Relaxed structures: P42/m PdS(101) on F-43m BN(110)

1 cell of PdS(101) on 6 of BN(110), with [010] along [1-1-1]; the film is strained by −3.0% and −4.3% in the plane and +4.5% along its normal. The learned potential PET-MAD placed the film on the substrate, for up to three pairs of terminations. DFT then relaxed up to 6 Å on each side of the interface, with the rest of the substrate held and the rest of the film rigid, and the same atoms of each slab alone.

The interface (66 B, 66 N, 40 Pd and 40 S atoms), relaxed in r2SCAN+rVV10:
212
Lattice="5.1061 3.6106 0 -5.1061 7.2211 0 0 0 51.2" pbc="T T F"
N -1.277 2.765 6.616
N 1.276 2.765 6.616
N 3.829 2.765 6.616
N -3.83 6.375 6.616
N -1.277 6.375 6.616
N 1.276 6.375 6.616
B 0 3.421 6.835
B 2.553 3.421 6.835
B -2.554 7.031 6.835
B -0.001 7.031 6.835
B 2.553 7.031 6.835
B -0.001 10.642 6.835
B 1.276 1.801 7.839
B -1.277 5.412 7.839
B 1.276 5.412 7.839
B 3.829 5.412 7.839
B -1.277 9.022 7.839
B 1.276 9.022 7.839
N 0 0.923 7.857
N -2.553 4.534 7.857
N 0 4.534 7.857
N 2.553 4.534 7.857
N -2.553 8.144 7.857
N 0 8.144 7.857
N -1.277 2.706 9.164
N 1.276 2.706 9.164
B 0 3.607 9.18
B 2.553 3.607 9.18
N -3.83 6.317 9.164
N -1.277 6.317 9.164
N 1.276 6.317 9.164
B -2.553 7.217 9.18
B 0 7.217 9.18
B 2.553 7.217 9.18
N -1.277 9.928 9.164
B 0 10.828 9.18
N 0 0.903 10.432
B -1.277 1.805 10.432
B 1.276 1.805 10.432
N -2.553 4.513 10.432
N 0 4.513 10.432
N 2.553 4.513 10.432
B -3.83 5.416 10.432
B -1.277 5.416 10.432
B 1.276 5.416 10.432
N -2.553 8.124 10.432
N 0 8.124 10.432
B -1.276 9.026 10.432
B 0 0 11.709
N -1.276 2.708 11.709
N 1.276 2.708 11.709
N 3.83 2.708 11.709
B -2.553 3.611 11.709
B 0 3.611 11.709
B 2.553 3.611 11.709
N -3.83 6.318 11.709
N -1.277 6.318 11.709
N 1.277 6.318 11.709
B -2.553 7.221 11.709
B 0 7.221 11.709
N 0 0.903 12.986
B -1.277 1.805 12.986
B 1.276 1.805 12.986
N -2.553 4.513 12.986
N 0 4.513 12.986
N 2.553 4.513 12.986
B -3.83 5.416 12.986
B -1.277 5.416 12.986
B 1.276 5.416 12.986
N -2.553 8.124 12.986
N 0 8.124 12.986
B -1.276 9.026 12.986
B 0 0 14.262
N -1.276 2.708 14.262
N 1.276 2.708 14.262
N 3.83 2.708 14.262
B -2.553 3.611 14.262
B 0 3.611 14.262
B 2.553 3.611 14.262
N -3.83 6.318 14.262
N -1.277 6.318 14.262
N 1.277 6.318 14.262
B -2.553 7.221 14.262
B 0 7.221 14.262
N 0 0.903 15.539
B -1.277 1.805 15.539
B 1.276 1.805 15.539
N -2.553 4.513 15.539
N 0 4.513 15.539
N 2.553 4.513 15.539
B -3.83 5.416 15.539
B -1.277 5.416 15.539
B 1.276 5.416 15.539
N -2.553 8.124 15.539
N 0 8.124 15.539
B -1.276 9.026 15.539
N -1.279 2.701 16.801
N 1.28 2.701 16.81
B -0.002 3.602 16.811
B 2.554 3.593 16.785
N -3.831 6.313 16.819
N -1.276 6.315 16.805
N 1.278 6.316 16.823
B -2.553 7.214 16.82
B -0.002 7.212 16.798
B 2.555 7.215 16.799
N -1.273 9.919 16.807
B 0.004 10.819 16.798
N 0.011 0.908 18.113
B 1.285 1.781 18.113
N -2.554 4.523 18.125
N -0.004 4.521 18.101
N 2.547 4.523 18.094
B -1.269 5.41 18.126
B 1.265 5.388 18.127
B 3.833 5.398 18.111
N -2.549 8.13 18.115
N 0.004 8.138 18.122
B -1.283 9.007 18.13
B -3.823 5.414 18.155
B 2.577 3.449 19.117
B -0.012 7.036 19.146
B 2.564 7.024 19.145
B 0.012 10.645 19.161
N -1.305 2.701 19.299
N 1.282 2.775 19.31
N 3.831 2.777 19.341
B -0.059 3.532 19.301
N -1.254 6.347 19.317
B -2.519 7.133 19.347
N -3.83 6.357 19.396
N 1.278 6.38 19.414
S -0.282 4.22 21.158
S -2.351 8.018 21.193
Pd 1.254 2.424 21.329
Pd 0.762 6.058 21.881
Pd -2.966 6.071 22.221
S 4.074 3.681 22.884
S 1.945 7.604 23.085
Pd -0.967 8.592 23.078
Pd -1.037 3.13 23.208
S -0.961 6.309 23.408
S 1.092 2.355 23.547
Pd -4.352 7.496 24.406
Pd 2.339 4.026 24.461
S 3.339 5.956 25.224
S -0.037 9.089 25.162
Pd 1.662 7.547 25.428
Pd -1.042 5.893 25.756
S 0.643 4.341 26.01
S -2.685 7.515 26.007
Pd -0.153 2.335 26.876
Pd -1.614 9.409 26.851
S 1.583 7.165 27.755
S 4.605 3.911 27.913
Pd 1.637 4.883 28.021
Pd -3.466 6.693 28.023
S -1.329 5.856 28.13
S 1.693 2.603 28.288
Pd -1.675 3.819 29.166
Pd -0.214 7.579 29.193
S 2.64 5.43 30.049
S 0.853 9.458 30.039
Pd 4.327 3.87 30.272
Pd 1.568 2.195 30.598
S -0.063 3.829 30.827
S -1.853 7.856 30.819
Pd 1.004 5.705 31.677
Pd -2.641 5.853 31.702
S 4.202 3.462 32.581
S 2.118 7.429 32.739
Pd -0.848 2.99 32.849
Pd -0.851 8.401 32.847
S 1.289 2.153 32.956
S -0.794 6.121 33.114
Pd 2.404 3.876 34.019
Pd -4.162 7.337 33.992
S 3.472 5.755 34.866
S 0.152 8.948 34.875
Pd 1.839 7.388 35.098
Pd -0.92 5.713 35.424
S 0.766 4.153 35.645
S -2.551 7.347 35.653
Pd -0.022 2.15 36.528
Pd -1.483 9.223 36.503
S 1.714 6.98 37.407
S 4.736 3.726 37.565
Pd 1.768 4.698 37.674
Pd -3.335 6.507 37.675
S -1.198 5.67 37.782
S 1.824 2.417 37.941
Pd -1.544 3.633 38.818
Pd -0.083 7.394 38.845
S 2.774 5.23 39.696
S 1.018 9.268 39.687
Pd 4.493 3.681 39.928
Pd 1.708 2.008 40.249
S 0.055 3.628 40.487
S -1.679 7.689 40.514
Pd 1.104 5.52 41.313
Pd -2.439 5.669 41.34
S 4.455 3.238 42.241
S 2.321 7.202 42.269
S 1.491 2.005 42.589
Pd -0.658 2.813 42.555
Pd -0.675 8.188 42.583
S -0.647 5.886 42.869
Pd 2.622 3.85 43.406
Pd -3.787 7.064 43.417
Pd 2.16 7.153 44.496
S 0.575 8.754 44.5
S 3.733 5.465 44.611

The strained slab of P42/m PdS(101) alone (40 Pd and 40 S atoms), relaxed in r2SCAN+rVV10:
80
Lattice="5.1061 3.6106 0 -5.1061 7.2211 0 0 0 38.4" pbc="T T F"
Pd 1.395 2.375 7.55
S -0.223 4.041 7.474
S -2.153 7.965 7.533
Pd 0.838 5.727 8.618
Pd -2.914 6.053 8.622
S 4.132 3.654 9.19
Pd -0.965 3.113 9.535
S 1.991 7.535 9.485
Pd -0.934 8.573 9.464
S 1.159 2.331 9.767
S -0.967 6.311 9.799
Pd 2.379 4.002 10.736
Pd -4.288 7.488 10.7
S 0.045 9.089 11.54
S 3.405 5.903 11.576
Pd 1.758 7.533 11.809
Pd -1.016 5.851 12.117
S 0.698 4.307 12.348
S -2.64 7.502 12.355
Pd -0.092 2.306 13.234
Pd -1.554 9.379 13.21
S 1.644 7.136 14.114
S 4.666 3.881 14.271
Pd 1.698 4.853 14.38
Pd -3.405 6.663 14.382
S -1.268 5.826 14.488
S 1.754 2.573 14.647
Pd -1.614 3.789 15.524
Pd -0.153 7.549 15.551
S 2.701 5.4 16.407
S 0.914 9.428 16.398
Pd 4.388 3.84 16.63
Pd 1.629 2.166 16.956
S -0.002 3.799 17.186
S -1.792 7.826 17.177
Pd 1.065 5.676 18.036
Pd -2.58 5.824 18.06
S 4.262 3.433 18.94
S 2.178 7.399 19.098
Pd -0.787 2.96 19.208
Pd -0.79 8.371 19.206
S 1.35 2.123 19.314
S -0.733 6.091 19.473
Pd 2.465 3.846 20.378
Pd -4.102 7.307 20.35
S 3.533 5.725 21.224
S 0.213 8.918 21.233
Pd 1.9 7.358 21.457
Pd -0.859 5.683 21.782
S 0.827 4.123 22.003
S -2.49 7.317 22.012
Pd 0.039 2.12 22.887
Pd -1.422 9.194 22.862
S 1.775 6.951 23.766
S 4.797 3.696 23.924
Pd 1.829 4.668 24.032
Pd -3.274 6.478 24.034
S -1.137 5.641 24.141
S 1.885 2.388 24.299
Pd -1.483 3.604 25.177
Pd -0.022 7.364 25.204
S 1.079 9.239 26.046
S 2.835 5.2 26.054
Pd 4.554 3.652 26.287
Pd 1.769 1.978 26.607
S 0.116 3.599 26.845
S -1.618 7.659 26.872
Pd 1.165 5.491 27.672
Pd -2.378 5.64 27.698
S 4.516 3.208 28.6
S 2.382 7.173 28.627
S 1.552 1.975 28.948
Pd -0.597 2.784 28.913
Pd -0.614 8.158 28.941
S -0.586 5.856 29.227
Pd 2.683 3.821 29.764
Pd -3.726 7.034 29.776
Pd 2.221 7.124 30.854
S 0.636 8.724 30.858
S 3.794 5.435 30.969

The strained slab of P42/m PdS(101) alone (40 Pd and 40 S atoms), relaxed in r2SCAN+rVV10:
80
Lattice="5.1061 3.6106 0 -5.1061 7.2211 0 0 0 38.4" pbc="T T F"
S 0.584 9.239 6.902
S -2.367 7.798 7.161
Pd -2.443 5.622 7.861
Pd -4.452 7.51 8.33
Pd -0.358 7.666 8.344
S 3.627 3.39 9.061
S 1.835 7.514 9.193
Pd 2.758 5.426 9.456
Pd 0.183 3.882 9.803
S -0.897 5.941 9.857
S 1.063 1.806 9.99
Pd -1.884 9.074 10.79
Pd -2.965 5.546 10.853
S 3.179 5.364 11.704
Pd 0.17 6.416 11.95
S 0.135 8.717 11.862
Pd 0.211 0.972 11.979
S 0.221 4.133 12.11
S -2.744 7.407 12.241
Pd -1.77 3.611 13.135
Pd 2.263 3.735 13.107
S 4.411 3.815 13.991
S 1.209 6.842 13.981
Pd 0.214 8.925 14.214
Pd -2.394 7.357 14.539
S 1.716 2.219 14.769
S -1.484 5.248 14.761
Pd -0.409 1.838 15.619
Pd 0.666 5.324 15.644
S 0.64 8.908 16.523
S 2.701 4.973 16.681
Pd 2.769 2.679 16.791
Pd -2.332 4.485 16.789
S -2.261 7.606 16.898
S -0.201 3.672 17.056
Pd -0.225 7.253 17.934
Pd -4.257 7.129 17.961
S 3.828 3.139 18.807
S 1.924 7.333 18.817
Pd 2.832 5.222 19.04
Pd 0.225 3.654 19.366
S 1.134 1.545 19.587
S -0.772 5.737 19.595
Pd -2.897 5.356 20.445
Pd -1.821 8.842 20.47
S 3.258 5.204 21.349
S 0.213 8.491 21.507
Pd 0.286 0.782 21.615
Pd 0.281 6.197 21.617
S 0.358 3.903 21.724
S -2.689 7.19 21.882
Pd -1.639 3.426 22.787
Pd 2.393 3.55 22.76
S 4.542 3.63 23.643
S 1.34 6.656 23.634
Pd 0.345 8.74 23.866
Pd -2.263 7.172 24.192
S 1.847 2.034 24.421
S -1.353 5.063 24.413
Pd -0.278 1.653 25.271
Pd 0.797 5.139 25.296
S 0.765 8.759 26.162
S 2.834 4.789 26.304
Pd 2.929 2.507 26.425
Pd -2.222 4.326 26.456
S -2.091 7.431 26.544
S -0.085 3.476 26.689
Pd -0.038 7.03 27.511
Pd -4.06 6.953 27.646
S 3.989 3.032 28.427
Pd 3.045 5.087 28.642
S 2.059 7.169 28.588
Pd 0.563 3.34 28.917
S -0.465 5.373 29.163
S 1.328 1.266 29.37
Pd -2.586 5.329 30.096
Pd -1.599 8.813 30.101
Pd 0.43 7.037 30.458
S 0.525 9.169 31.276
S -1.638 6.942 31.512
